Relaxed structures from a DFT study of a regular As-As bond near the interface of Al2O3 on As-terminated In0.5Ga0.5As(001)

They can include metastable forms and reference structures, such as a clean host or a free molecule. Learned potentials proposed many of the starting structures, and made any amorphous part.

A reaction's end (Al58As56FGa24H5In24O81), relaxed in r2SCAN:
249
Lattice="11.849 0 0 0 11.7451 0 -0.5169 -0.4714 31.2563" pbc="T T T"
As 0.925 0.739 0.221
As 7.942 2.074 0.245
As 4.131 4.707 0.205
As 8.11 7.739 0.257
As 10.642 4.832 0.401
H 5.239 5.73 0.404
As 0.664 6.499 0.497
As 3.462 9.354 0.639
As 9.593 9.699 0.644
In 11.796 2.754 1.565
In 5.784 8.719 1.561
Ga 2.641 11.469 1.605
Ga 8.516 0.004 1.749
In 5.713 2.939 1.688
Ga 2.616 5.711 1.904
Ga 8.998 5.937 1.858
In 11.684 8.608 1.887
As 4.096 1.303 3.014
As 10.076 1.386 3.112
As 7.379 4.417 3.113
As 4.175 7.188 3.184
As 7.244 10.173 3.212
As 1.409 4.113 3.3
As 1.385 10.133 3.305
As 10.126 7.283 3.515
Ga 8.68 2.831 4.577
In 5.645 11.663 4.643
Ga 2.838 2.721 4.678
In 5.705 5.715 4.694
Ga 2.797 8.638 4.675
In 11.577 11.618 4.671
In 11.709 5.642 4.779
Ga 8.641 8.75 4.768
As 1.41 1.293 6.129
As 7.311 1.363 6.079
As 4.113 10.151 6.144
As 4.158 4.201 6.166
As 10.01 4.228 6.16
As 1.442 7.185 6.167
As 7.273 7.228 6.163
As 10.026 10.18 6.204
Ga 8.655 -0.088 7.6
In 5.752 2.768 7.649
In 11.662 2.775 7.598
Ga 2.78 5.699 7.599
Ga 8.658 5.75 7.6
In 5.702 8.7 7.647
In 11.651 8.655 7.617
Ga 2.746 11.583 7.624
As 4.127 1.3 9.097
As 10.043 1.33 9.066
As 1.393 4.269 9.064
As 7.313 4.292 9.096
As 4.113 7.173 9.067
As 10.024 7.202 9.082
As 1.389 10.126 9.1
As 7.315 10.184 9.083
In 11.632 -0.136 10.548
Ga 2.761 2.803 10.521
Ga 8.705 2.819 10.515
In 11.604 5.701 10.54
Ga 2.744 8.613 10.536
Ga 8.667 8.706 10.549
In 5.735 -0.135 10.605
In 5.681 5.732 10.575
As 1.363 1.39 11.981
As 7.345 1.409 12.013
As 10.056 4.205 12.042
As 1.342 7.164 12.001
As 7.282 7.223 12.002
As 4.153 10.045 11.982
As 10.048 10.162 12.035
As 4.102 4.233 12.052
Ga 2.768 -0.154 13.282
Ga 8.632 5.701 13.395
Ga 8.736 -0.017 13.47
Ga 2.648 5.66 13.476
In -0.224 8.645 13.494
In -0.183 2.797 13.602
In 5.776 2.842 13.556
In 5.714 8.627 13.586
As 4.104 1.25 14.779
As 1.374 10.275 14.782
As 3.976 7.101 14.928
As 9.939 7.129 14.859
As 7.377 10.267 14.865
As 10.1 1.347 15.132
As 1.369 4.249 15.149
As 7.293 4.422 15.058
Ga 2.797 8.876 16.201
In 5.626 -0.17 16.343
Ga 8.74 8.774 16.281
Ga 2.762 2.516 16.424
Ga 8.679 2.93 16.461
In 11.503 5.795 16.483
In -0.127 -0.22 16.611
In 5.475 5.702 16.592
As 0.683 8.016 17.477
As 6.568 7.961 17.496
H 8.427 0.312 17.723
As 2.096 0.565 17.781
As 7.32 1.349 17.776
As 4.564 3.474 17.761
As 4.646 9.601 17.807
As 10.569 9.481 17.882
As 9.985 4.505 18.247
H 3.607 7.791 18.61
F 3.356 6.873 18.72
H 0.964 7.75 18.937
Al 3.029 3.954 19.454
O 9.616 -0.224 19.741
O 1.426 4.668 19.753
O 6.88 5.903 19.822
Al -0.152 3.762 19.862
Al 6.92 7.851 19.899
O 0.006 1.974 19.969
Al 8.636 5.715 19.971
Al 1.576 1.061 20.082
Al 7.478 1.747 20.209
O 6.943 9.63 20.174
O 4.551 0.356 20.312
O 8.777 7.493 20.396
Al 10.413 1.065 20.503
O 9.143 2.347 20.523
Al 8.352 10.67 20.508
O 2.75 2.486 20.649
O 3.848 5.092 20.639
O 6.109 2.798 20.711
Al 5.66 10.843 20.664
Al 4.507 1.969 20.763
Al 5.481 5.749 20.883
O 7.157 0.171 20.98
Al 2.158 5.854 21.031
O 5.461 7.522 21.085
O 1.15 -0.116 21.283
O 2.656 7.525 21.437
O 11.152 3.884 21.587
O 8.749 4.97 21.602
O 0.399 6.409 21.585
Al 9.86 8.248 21.656
O -0.292 8.903 21.847
O 9.142 9.874 21.875
Al 9.347 3.337 22.017
Al 4.162 8.322 22.029
O 4.753 10.042 22.029
O 10.51 0.749 22.28
O 6.256 5.14 22.412
Al 1.096 7.86 22.395
Al 0.665 10.411 22.376
O 4.421 2.655 22.502
Al 6.186 3.339 22.463
O 1.984 4.776 22.503
O 7.805 2.561 22.645
Al 0.191 5.013 22.621
Al 2.721 3.215 22.737
Al 7.935 5.908 22.923
O 9.303 7.169 22.986
O 1.944 9.408 23.045
Al 9.747 10.857 23.216
Al 11.424 1.852 23.34
O 1.256 2.42 23.306
Al 4.804 10.982 23.593
O 5.902 0.749 23.748
O 10.112 3.008 23.674
O 4.122 7.725 23.731
O 11.421 10.739 23.822
O 8.484 0.029 24.011
Al 7.484 1.486 24.014
O 3.544 0.517 24.121
O 1.246 7.299 24.094
O 7.107 7.075 24.226
O 6.125 3.155 24.312
O -0.398 5.18 24.312
Al 4.643 1.946 24.431
O 8.324 4.861 24.386
O 6.148 10.012 24.378
O 9.071 9.446 24.527
O 3.234 3.306 24.614
Al 8.826 7.724 24.622
Al 2.594 8.569 24.569
Al 5.415 7.19 24.793
Al 9.969 4.301 24.901
O 3.78 9.971 24.858
O -0.026 1.409 25.022
Al 7.73 10.454 24.965
Al 6.693 4.625 25.11
Al 1.537 2.397 25.207
O 5.135 5.484 25.271
Al 0.835 6.071 25.321
Al -0.122 -0.282 25.403
Al 3.029 -0.294 25.676
O 7.908 1.665 25.808
Al 3.62 4.618 25.807
O 2.498 5.905 25.941
O 1.365 10.742 25.938
O 9.583 6.967 25.958
Al 5.334 9.852 25.999
O 0.991 3.7 26.231
O 2.466 1.307 26.282
O 4.949 1.971 26.259
O 5.346 8.094 26.325
O 2.25 8.439 26.327
O 9.871 3.457 26.448
O 10.324 0.033 26.484
Al 9.539 1.665 26.6
O 7.125 10.263 26.602
Al 6.565 2.323 26.767
O 6.831 4.086 26.757
O 0.313 6.7 26.904
O 4.426 11.115 26.884
Al 10.605 7.54 27.24
O 11.157 9.242 27.265
Al 1.15 9.553 27.345
Al 3.511 2.035 27.536
O 3.523 3.855 27.45
Al 2.16 6.979 27.478
Al 1.114 3.659 27.973
Al 10.633 10.815 27.993
Al 5.221 7.617 28.057
Al 9.703 3.705 28.303
O 3.848 6.525 28.254
Al 7.699 10.017 28.267
O 9.389 1.929 28.371
O 6.907 2.016 28.432
Al 6.767 4.841 28.351
O 6.602 6.576 28.426
O 8.41 8.462 28.377
O 0.474 11.124 28.375
O 1.859 2.131 28.614
O 11.364 4.102 28.682
O 1.695 5.292 28.7
O 1.78 8.44 28.665
O 9.059 11.111 28.727
Al 4.758 11.216 28.651
O 8.476 4.909 28.762
O 10.353 6.754 28.833
O 4.711 9.156 28.788
O 4.46 1.337 28.903
Al 3.629 4.888 28.977
O 6.553 11.169 29.02
Al 8.45 6.855 29.096
Al 8.011 0.805 29.213
O 5.433 4.094 29.22
O 2.981 11.036 29.186
Al 1.558 0.459 29.348
Al -0.074 5.73 29.347
Al 3.065 9.273 29.588
Al 5.677 2.351 29.706
H 9.502 9.432 30.472

A reaction's end (Al58As56FGa24H5In24O81), relaxed in r2SCAN:
249
Lattice="11.849 0 0 0 11.7451 0 -0.5169 -0.4714 31.2563" pbc="T T T"
As 0.862 0.668 0.197
As 4.109 4.661 0.233
As 8.077 7.718 0.233
As 7.977 2.039 0.301
As 10.583 4.743 0.391
H 5.217 5.668 0.498
As 0.607 6.419 0.53
As 3.397 9.273 0.645
As 9.565 9.659 0.637
In 11.741 2.672 1.557
In 5.728 8.667 1.551
Ga 2.571 11.393 1.591
In 5.67 2.848 1.68
Ga 8.485 11.687 1.75
Ga 8.935 5.869 1.819
Ga 2.564 5.637 1.913
In 11.626 8.533 1.886
As 4.033 1.224 2.978
As 10.037 1.307 3.106
As 7.321 4.348 3.076
As 4.124 7.119 3.166
As 7.199 10.106 3.188
As 1.354 4.028 3.28
As 1.321 10.062 3.283
As 10.054 7.203 3.485
Ga 8.619 2.756 4.527
Ga 2.78 2.634 4.648
Ga 2.733 8.564 4.634
In 5.58 11.585 4.603
In 5.644 5.629 4.659
In 11.637 5.554 4.735
Ga 8.575 8.662 4.74
In 11.517 11.529 4.656
As 7.248 1.292 6.015
As 1.352 1.205 6.086
As 4.097 4.116 6.119
As 9.941 4.134 6.102
As 1.373 7.105 6.099
As 7.212 7.133 6.119
As 4.039 10.078 6.085
As 9.96 10.088 6.164
In 11.585 2.678 7.533
Ga 2.704 5.619 7.524
Ga 8.592 5.639 7.543
Ga 8.581 11.579 7.528
In 5.696 2.686 7.594
In 5.617 8.609 7.561
In 11.585 8.554 7.561
Ga 2.68 11.498 7.578
As 4.062 1.226 9.023
As 9.974 1.234 8.997
As 1.306 4.191 8.965
As 4.038 7.088 8.978
As 9.964 7.077 8.999
As 1.325 10.023 9.032
As 7.221 10.104 8.966
As 7.248 4.197 9.052
Ga 2.684 2.748 10.41
Ga 8.558 8.587 10.377
Ga 8.646 2.71 10.461
In 11.534 5.582 10.484
In 5.593 5.653 10.494
Ga 2.687 8.517 10.461
In 5.663 11.521 10.507
In 11.552 11.494 10.469
As 1.325 1.287 11.832
As 9.928 9.982 11.848
As 7.281 1.266 11.928
As 1.316 7.039 11.916
As 7.157 7.202 11.883
As 4.092 9.963 11.896
As 9.972 4.113 11.984
As 3.996 4.179 11.953
Ga 8.473 5.655 13.239
Ga 2.714 11.52 13.176
In 11.508 8.49 13.292
Ga 8.66 11.496 13.329
In 5.689 2.77 13.373
In -0.223 2.628 13.461
Ga 2.622 5.611 13.475
In 5.637 8.601 13.545
As 1.207 10.169 14.527
As 4.123 1.139 14.67
As 9.879 6.997 14.696
As 7.166 4.334 14.831
As 9.993 1.127 14.851
As 7.308 10.151 14.906
As 1.303 4.112 15.026
As 3.902 7.159 14.964
Ga 9.046 3.146 16.057
Ga 2.368 8.768 16.101
Ga 2.815 2.509 16.207
In 11.012 5.194 16.236
Ga 8.806 8.605 16.179
In 11.503 11.29 16.311
In 5.786 0.005 16.398
In 5.478 5.62 16.412
F 5.672 8.963 17.23
As 0.488 7.648 17.284
As 3.475 10.615 17.442
As 6.883 7.647 17.532
As 1.784 0.634 17.636
H 8.598 0.51 17.69
As 7.541 1.602 17.662
As 4.521 3.494 17.653
As 10.561 9.322 17.79
As 10.031 4.699 18.614
H 1.022 7.59 18.708
H 3.491 10.147 18.886
Al 3.099 4.032 19.418
O 9.785 -0.121 19.789
O 1.532 4.751 19.849
O 0.092 2.125 19.92
Al 1.605 1.132 20.038
Al -0.075 3.939 20.017
O 7.028 6.007 19.97
Al 7.019 7.934 20.002
Al 7.53 1.877 20.13
O 6.993 9.743 20.121
Al 8.801 5.878 20.203
O 4.669 0.383 20.325
O 2.851 2.465 20.386
Al 8.469 10.755 20.445
Al 10.467 1.281 20.455
O 9.157 2.484 20.599
O 3.938 5.225 20.556
O 8.796 7.678 20.598
O 6.136 2.843 20.745
Al 4.536 2.001 20.777
Al 5.823 10.967 20.8
Al 5.57 5.832 20.929
O 7.306 0.282 20.959
Al 2.253 5.909 21.091
O 5.513 7.62 21.111
O 1.179 -0.043 21.241
O 2.72 7.603 21.432
O 0.486 6.433 21.659
O 11.336 3.801 21.827
O 8.841 5.055 21.799
Al 9.874 8.399 21.861
O -0.243 8.96 21.879
O 9.197 10.065 21.938
Al 4.215 8.405 22.068
O 4.855 10.119 22.084
Al 9.352 3.395 22.166
O 10.571 1.068 22.277
Al 1.151 7.929 22.4
Al 0.727 10.478 22.356
O 4.404 2.737 22.489
Al 6.203 3.376 22.51
O 6.27 5.187 22.468
O 2.14 4.907 22.609
O 7.825 2.615 22.744
Al 0.313 5.089 22.751
Al 2.852 3.397 23.028
Al 7.934 5.978 23.041
O 2.019 9.491 23.028
Al 9.86 11.304 23.011
O 9.33 7.251 23.129
Al -0.357 2.201 23.347
O 1.379 2.57 23.435
O 11.419 10.87 23.726
Al 4.869 11.04 23.66
O 5.951 0.813 23.764
O 4.158 7.784 23.761
O 10.094 3.19 23.851
O 8.562 0.05 24.056
Al 7.539 1.513 24.085
O 1.293 7.416 24.119
O 3.604 0.575 24.196
O 7.109 7.141 24.301
O 6.099 3.211 24.361
O -0.294 5.263 24.416
O 6.221 10.087 24.43
O 8.281 4.943 24.504
Al 4.712 1.969 24.552
Al 2.639 8.659 24.59
O 3.356 3.362 24.768
Al 8.842 7.672 24.797
Al 5.428 7.25 24.859
O 9.118 9.341 24.91
O 3.838 10.026 24.886
O -0.009 1.487 24.982
Al 7.839 10.442 25.027
Al 9.971 4.555 25.087
Al 6.676 4.646 25.201
Al -0.117 -0.21 25.34
Al 1.548 2.4 25.324
O 5.151 5.554 25.371
Al 0.876 6.237 25.376
Al 3.056 -0.271 25.726
O 7.956 1.715 25.859
Al 3.661 4.686 25.947
O 1.362 10.764 25.874
O 2.506 5.946 26.002
O 9.693 6.717 25.994
Al 5.403 9.922 26.052
O 2.296 8.483 26.346
O 2.502 1.313 26.365
O 5.013 1.948 26.352
O 1.042 3.675 26.36
O 5.372 8.164 26.381
O 10.39 0.115 26.496
Al 9.605 1.757 26.636
O 9.891 3.556 26.56
O 7.14 10.363 26.655
O 6.816 4.091 26.838
Al 6.621 2.325 26.859
O 0.351 6.783 26.977
O 4.43 11.12 26.954
Al 10.592 7.56 27.298
O 11.174 9.261 27.277
Al 1.162 9.58 27.334
O 3.586 3.873 27.547
Al 2.192 7.029 27.54
Al 3.556 2.045 27.624
Al 10.689 10.858 27.976
Al 1.151 3.664 28.084
Al 5.241 7.656 28.103
O 3.879 6.548 28.297
O 8.504 8.437 28.275
Al 7.77 10.016 28.274
O 0.546 11.141 28.346
O 9.442 1.944 28.422
Al 9.738 3.729 28.42
Al 6.786 4.871 28.418
O 6.624 6.61 28.442
O 6.965 2.022 28.516
O 1.917 2.14 28.706
O 1.806 8.487 28.678
O 9.123 11.109 28.739
Al 4.81 11.217 28.721
O -0.441 4.119 28.775
O 8.493 4.946 28.812
O 1.732 5.326 28.76
O 10.386 6.767 28.889
O 4.736 9.179 28.86
O 4.524 1.343 28.971
Al 3.662 4.918 29.06
Al 8.481 6.868 29.118
O 6.617 11.143 29.079
Al 8.072 0.792 29.264
O 5.483 4.12 29.316
O 3.031 11.066 29.275
Al 1.589 0.456 29.393
Al -0.029 5.763 29.385
Al 3.078 9.299 29.631
Al 5.727 2.368 29.78
H 9.49 9.403 30.47

A reaction's end (Al58As56FGa24H5In24O81), relaxed in HSE06:
249
Lattice="11.849 0 0 0 11.7451 0 -0.5169 -0.4714 31.2563" pbc="T T T"
As 0.926 0.744 0.224
As 7.95 2.078 0.234
As 4.158 4.73 0.207
As 8.122 7.757 0.271
As 10.671 4.861 0.399
H 5.261 5.762 0.384
As 0.68 6.524 0.494
As 3.463 9.354 0.643
As 9.601 9.706 0.644
In 11.82 2.777 1.555
In 5.797 8.744 1.551
Ga 2.663 11.49 1.596
Ga 8.531 0.022 1.744
In 5.727 2.96 1.679
Ga 2.637 5.743 1.896
Ga 9.017 5.955 1.859
In 11.702 8.634 1.877
As 4.12 1.327 3.008
As 10.099 1.411 3.098
As 7.395 4.432 3.102
As 4.202 7.217 3.175
As 7.255 10.197 3.202
As 1.423 4.143 3.287
As 1.402 10.157 3.294
As 10.153 7.309 3.506
In 5.668 -0.053 4.638
Ga 8.704 2.856 4.57
Ga 2.858 2.752 4.668
In 5.732 5.744 4.681
Ga 2.819 8.667 4.669
In 11.601 11.649 4.657
In 11.734 5.672 4.771
Ga 8.663 8.78 4.758
As 1.426 1.325 6.119
As 7.329 1.393 6.073
As 4.139 10.183 6.138
As 4.184 4.237 6.152
As 10.038 4.26 6.152
As 1.461 7.217 6.161
As 7.293 7.258 6.153
As 10.053 10.214 6.191
Ga 8.682 -0.053 7.593
In 5.776 2.809 7.636
In 11.688 2.811 7.591
Ga 2.809 5.736 7.593
Ga 8.686 5.787 7.593
In 5.729 8.734 7.638
In 11.677 8.695 7.606
Ga 2.77 11.622 7.618
As 4.155 1.346 9.088
As 10.074 1.368 9.061
As 1.416 4.305 9.058
As 7.331 4.332 9.086
As 4.143 7.215 9.063
As 10.056 7.244 9.074
As 1.409 10.167 9.091
As 7.341 10.218 9.075
In 11.661 -0.094 10.546
Ga 2.787 2.846 10.523
Ga 8.73 2.862 10.504
In 11.642 5.751 10.529
Ga 2.772 8.662 10.531
Ga 8.704 8.749 10.547
In 5.765 -0.089 10.584
In 5.712 5.777 10.569
As 1.384 1.431 11.985
As 7.372 1.447 12.001
As 10.09 4.257 12.022
As 1.366 7.217 11.998
As 7.305 7.274 11.997
As 4.183 10.108 11.968
As 10.089 10.202 12.04
As 4.133 4.287 12.05
Ga 2.797 -0.105 13.293
Ga 8.678 5.763 13.378
Ga 8.766 0.026 13.467
In 5.793 2.87 13.535
Ga 2.682 5.725 13.476
In -0.18 8.698 13.512
In -0.167 2.848 13.587
In 5.747 8.706 13.565
As 4.137 1.302 14.789
As 1.444 10.294 14.809
As 4.016 7.193 14.913
As 9.97 7.186 14.869
As 7.393 10.331 14.869
As 7.359 4.426 15.014
As 10.136 1.391 15.127
As 1.369 4.319 15.126
Ga 2.845 8.909 16.302
Ga 8.778 8.852 16.279
In 5.619 -0.148 16.364
Ga 2.779 2.613 16.389
Ga 8.727 2.967 16.483
In 5.633 5.818 16.451
In 11.522 5.852 16.5
In -0.07 -0.166 16.58
As 6.612 8.029 17.512
As 0.697 8.073 17.49
H 8.404 0.361 17.727
As 4.538 3.67 17.709
As 2.138 0.647 17.762
As 7.31 1.413 17.759
As 4.708 9.648 17.865
As 10.613 9.56 17.869
H 3.485 5.791 18.009
As 10.013 4.517 18.249
F 3.111 6.562 18.439
H 0.97 7.819 18.952
Al 3.024 3.886 19.494
O 9.569 -0.236 19.752
O 1.421 4.596 19.791
O 6.88 5.88 19.828
Al -0.159 3.716 19.879
Al 6.915 7.816 19.914
O -0.012 1.931 19.974
Al 8.637 5.695 19.982
Al 1.566 1.024 20.079
Al 7.454 1.726 20.196
O 6.939 9.581 20.214
O 4.486 0.305 20.342
O 8.778 7.467 20.402
Al 10.387 1.039 20.511
O 9.121 2.328 20.527
Al 8.316 10.653 20.525
Al 5.606 10.777 20.608
O 2.764 2.444 20.672
O 6.068 2.75 20.731
O 3.845 5.061 20.652
Al 4.493 1.893 20.848
O 7.096 0.143 20.928
Al 5.48 5.713 20.889
Al 2.15 5.81 21.037
O 5.452 7.479 21.093
O 1.125 -0.16 21.267
O 2.644 7.484 21.422
O 11.146 3.839 21.603
O 8.748 4.943 21.609
O 0.396 6.363 21.588
Al 9.836 8.231 21.667
O -0.311 8.859 21.849
O 9.136 9.863 21.879
Al 9.335 3.306 22.024
Al 4.146 8.284 22.019
O 4.734 10.001 22.023
O 10.497 0.731 22.287
O 6.256 5.102 22.415
Al 1.087 7.822 22.384
Al 0.642 10.371 22.366
O 4.411 2.623 22.544
Al 6.18 3.305 22.477
O 1.983 4.751 22.52
O 7.793 2.529 22.65
Al 0.19 4.974 22.629
Al 2.717 3.198 22.774
Al 7.929 5.873 22.928
O 9.266 7.152 22.991
O 1.925 9.372 23.03
Al 9.732 10.836 23.226
Al 11.418 1.835 23.335
O 1.249 2.402 23.314
Al 4.792 10.948 23.584
O 10.101 2.981 23.68
O 4.103 7.697 23.726
O 5.894 0.723 23.76
O 11.406 10.711 23.819
O 8.467 0.003 24.018
Al 7.472 1.464 24.026
O 3.542 0.487 24.124
O 1.235 7.271 24.085
O 7.085 7.019 24.249
O 6.126 3.129 24.327
O 11.445 5.152 24.319
Al 4.637 1.914 24.446
O 8.321 4.834 24.389
O 6.127 9.98 24.376
O 9.041 9.419 24.523
O 3.221 3.28 24.629
Al 8.799 7.698 24.628
Al 2.576 8.543 24.558
Al 5.387 7.16 24.795
Al 9.963 4.271 24.902
O 3.762 9.943 24.854
O -0.027 1.379 25.009
Al 7.705 10.429 24.96
Al 6.68 4.621 25.104
Al 1.527 2.366 25.215
O 5.107 5.455 25.268
Al 0.819 6.065 25.322
Al -0.129 -0.305 25.398
Al 3.022 -0.321 25.674
O 7.9 1.647 25.813
Al 3.596 4.593 25.817
O 2.474 5.88 25.946
O 1.354 10.722 25.94
O 9.574 6.962 25.96
Al 5.315 9.822 25.995
O 0.985 3.661 26.241
O 2.463 1.279 26.283
O 4.94 1.956 26.266
O 5.326 8.066 26.324
O 2.221 8.413 26.313
O 10.328 0.026 26.486
O 9.862 3.434 26.451
Al 9.526 1.648 26.608
O 7.105 10.23 26.595
Al 6.556 2.323 26.756
O 6.821 4.085 26.752
O 0.299 6.684 26.907
O 4.416 11.088 26.877
Al 10.592 7.527 27.244
O 11.146 9.227 27.268
Al 1.136 9.531 27.341
Al 3.498 2.015 27.538
O 3.507 3.834 27.457
Al 2.145 6.963 27.474
Al 1.109 3.638 27.978
Al 10.628 10.802 27.989
Al 5.205 7.596 28.058
Al 9.692 3.691 28.304
O 3.832 6.506 28.251
Al 7.689 10 28.258
O 9.377 1.916 28.374
O 6.9 2.003 28.418
Al 6.758 4.828 28.352
O 6.588 6.562 28.441
O 8.399 8.448 28.382
O 0.466 11.1 28.38
O 1.854 2.108 28.614
Al 4.752 11.2 28.641
O 11.355 4.082 28.679
O 1.682 5.267 28.707
O 1.783 8.428 28.655
O 9.048 11.099 28.71
O 8.464 4.894 28.763
O 10.34 6.737 28.832
O 4.706 9.137 28.785
O 4.455 1.317 28.899
Al 3.613 4.871 28.976
O 6.547 11.154 29.01
Al 8.44 6.845 29.103
Al 7.997 0.789 29.201
O 5.426 4.074 29.212
O 2.98 11.021 29.181
Al 1.553 0.438 29.347
Al -0.091 5.708 29.35
Al 3.062 9.26 29.584
Al 5.674 2.333 29.69
H 9.493 9.444 30.47

A reaction's end (Al58As56FGa24H5In24O81), relaxed in HSE06:
249
Lattice="11.849 0 0 0 11.7451 0 -0.5169 -0.4714 31.2563" pbc="T T T"
As 0.902 0.736 0.22
As 4.162 4.75 0.219
As 7.981 2.118 0.267
As 8.108 7.754 0.284
As 10.646 4.851 0.411
H 5.263 5.779 0.426
As 0.657 6.513 0.51
As 3.443 9.339 0.632
As 9.581 9.706 0.662
In 5.775 8.742 1.547
In 11.8 2.768 1.552
Ga 2.637 11.475 1.583
Ga 8.514 0.028 1.743
In 5.712 2.954 1.667
Ga 2.618 5.743 1.897
Ga 8.992 5.947 1.865
In 11.677 8.623 1.879
As 4.093 1.324 2.983
As 10.079 1.408 3.099
As 7.365 4.428 3.097
As 4.177 7.218 3.174
As 7.229 10.199 3.192
As 1.404 4.136 3.279
As 1.375 10.151 3.281
As 10.126 7.303 3.506
In 5.63 -0.055 4.614
Ga 2.833 2.74 4.648
Ga 8.672 2.851 4.554
In 11.572 11.635 4.643
In 5.7 5.735 4.668
Ga 2.784 8.665 4.651
Ga 8.63 8.773 4.741
In 11.704 5.659 4.753
As 7.289 1.39 6.046
As 1.396 1.316 6.094
As 4.151 4.227 6.132
As 10.001 4.254 6.131
As 1.422 7.215 6.135
As 7.261 7.25 6.131
As 4.09 10.192 6.111
As 10.017 10.206 6.172
Ga 8.634 -0.062 7.555
In 5.74 2.801 7.613
In 11.649 2.795 7.551
Ga 2.77 5.733 7.553
Ga 8.648 5.776 7.569
In 5.679 8.731 7.58
In 11.635 8.682 7.581
Ga 2.725 11.622 7.602
As 10.029 1.356 9.012
As 1.37 4.305 9.001
As 4.106 7.215 9.01
As 10.009 7.235 9.049
As 7.273 10.213 9.019
As 4.11 1.351 9.066
As 7.295 4.32 9.065
As 1.36 10.158 9.069
In 5.712 -0.102 10.544
In 11.587 -0.113 10.508
Ga 8.694 2.834 10.467
Ga 2.742 2.875 10.474
In 11.593 5.722 10.484
In 5.671 5.789 10.518
Ga 2.738 8.65 10.48
Ga 8.615 8.736 10.481
As 1.321 1.449 11.891
As 1.341 7.185 11.929
As 4.139 10.088 11.93
As 7.325 1.421 11.959
As 10.037 4.238 11.985
As 4.085 4.328 12.003
As 7.257 7.263 11.972
As 9.957 10.198 11.967
Ga 2.731 -0.082 13.176
Ga 8.609 5.721 13.349
In 11.534 8.627 13.323
In 5.78 2.919 13.436
Ga 8.657 -0.016 13.469
In -0.21 2.828 13.532
Ga 2.663 5.761 13.468
In 5.706 8.697 13.542
As 1.222 10.312 14.53
As 4.139 1.307 14.617
As 9.99 7.103 14.792
As 3.964 7.257 14.944
As 7.344 10.259 14.932
As 7.281 4.426 14.997
As 10.055 1.4 15.071
As 1.351 4.281 15.069
Ga 2.626 9.057 16.039
Ga 2.858 2.617 16.222
Ga 8.833 8.715 16.24
In 5.537 -0.105 16.307
In -0.23 11.455 16.39
Ga 8.646 2.947 16.47
In 5.482 5.746 16.487
In 11.509 5.78 16.475
H 5.89 8.875 17.201
As 0.696 8.024 17.361
As 6.865 7.756 17.499
As 1.963 0.655 17.617
H 8.383 0.322 17.695
As 4.57 3.564 17.653
As 3.589 10.557 17.711
As 7.281 1.367 17.765
As 10.615 9.489 17.834
As 10.025 4.475 18.246
H 1.144 7.829 18.793
Al 3.084 3.926 19.436
O 9.582 -0.257 19.765
O 1.47 4.625 19.763
O 6.925 5.825 19.828
O 0.032 1.915 19.892
Al -0.103 3.711 19.875
Al 1.619 1.003 20.035
Al 8.676 5.669 19.993
Al 6.965 7.8 19.962
O 6.94 9.579 20.121
Al 7.453 1.677 20.228
F 4.309 9.253 20.172
O 4.485 0.263 20.352
O 8.816 7.446 20.41
Al 10.418 1.03 20.493
O 9.13 2.308 20.529
O 2.817 2.399 20.45
Al 8.29 10.654 20.527
O 3.887 5.115 20.573
Al 5.49 10.634 20.665
O 6.068 2.709 20.759
Al 4.487 1.85 20.858
Al 5.544 5.692 20.919
O 7.087 0.117 20.966
Al 2.189 5.801 21.061
O 1.141 -0.161 21.22
O 5.628 7.423 21.218
O 2.675 7.466 21.414
O 11.212 3.798 21.603
O 8.813 4.931 21.623
O 0.425 6.352 21.597
Al 9.855 8.228 21.678
Al 4.211 8.403 21.848
O -0.292 8.86 21.835
O 9.128 9.851 21.883
Al 9.366 3.279 22.031
O 10.548 0.759 22.274
O 4.902 10.061 22.255
Al 0.657 10.383 22.343
O 6.302 5.052 22.429
Al 1.134 7.836 22.359
O 4.373 2.631 22.538
Al 6.188 3.264 22.504
O 2.02 4.74 22.528
Al 0.215 4.97 22.639
O 7.824 2.528 22.681
Al 7.959 5.854 22.929
Al 2.76 3.248 22.962
O 9.271 7.157 23.004
O 1.953 9.407 23.001
Al 9.734 10.797 23.242
Al 11.453 1.841 23.35
O 1.294 2.401 23.385
O 10.143 2.995 23.692
O 4.127 7.758 23.67
Al 4.884 11.002 23.711
O 5.948 0.787 23.824
O 11.419 10.71 23.809
O 8.538 0.012 24.082
Al 7.543 1.467 24.059
O 1.266 7.309 24.064
O 3.603 0.526 24.216
O -0.368 5.169 24.333
O 7.092 6.979 24.281
O 6.118 3.184 24.351
O 8.358 4.836 24.399
Al 4.69 1.943 24.531
Al 2.643 8.581 24.517
O 9.067 9.413 24.547
O 6.204 10.057 24.519
Al 8.797 7.689 24.645
O 3.264 3.3 24.717
Al 5.376 7.208 24.764
Al 9.995 4.284 24.917
O 3.807 9.969 24.924
O -0.029 1.364 25.031
Al 6.689 4.696 25.098
Al 7.789 10.457 25.079
Al 1.521 2.331 25.299
O 5.097 5.503 25.284
Al 0.824 6.152 25.312
Al -0.129 -0.326 25.402
Al 3.059 -0.312 25.733
O 7.945 1.68 25.84
Al 3.624 4.634 25.875
O 1.372 10.737 25.943
O 2.451 5.872 25.963
O 9.578 6.979 25.987
Al 5.365 9.842 26.085
O 4.981 1.991 26.335
O 0.98 3.612 26.312
O 5.357 8.077 26.332
O 2.237 8.416 26.284
O 2.49 1.276 26.36
O 10.341 0.022 26.514
O 9.897 3.456 26.472
Al 9.577 1.667 26.627
O 7.179 10.24 26.707
Al 6.606 2.376 26.776
O 6.842 4.14 26.751
O 0.305 6.725 26.913
O 4.465 11.122 26.941
Al 10.594 7.555 27.27
O 11.166 9.251 27.284
Al 1.159 9.532 27.322
O 3.524 3.858 27.502
Al 2.164 6.983 27.467
Al 3.535 2.038 27.595
Al 1.137 3.644 28.033
Al 10.669 10.823 28.028
Al 5.236 7.608 28.059
O 3.858 6.52 28.245
Al 9.726 3.712 28.323
O 9.424 1.934 28.394
O 6.949 2.044 28.44
Al 6.788 4.863 28.357
Al 7.743 10.017 28.362
O 0.514 11.112 28.391
O 6.626 6.594 28.454
O 8.468 8.467 28.45
O 1.823 8.452 28.639
O 1.898 2.128 28.683
O -0.467 4.095 28.728
O 1.7 5.299 28.729
Al 4.802 11.243 28.699
O 8.492 4.913 28.778
O 4.748 9.148 28.8
O 9.102 11.126 28.783
O 10.371 6.747 28.855
O 4.502 1.351 28.954
Al 3.638 4.903 29.004
Al 8.474 6.851 29.134
O 6.592 11.184 29.09
Al 8.047 0.827 29.232
O 5.463 4.113 29.235
O 3.03 11.049 29.234
Al 1.586 0.447 29.374
Al -0.059 5.73 29.363
Al 3.097 9.278 29.581
Al 5.726 2.378 29.713
H 9.489 9.435 30.492
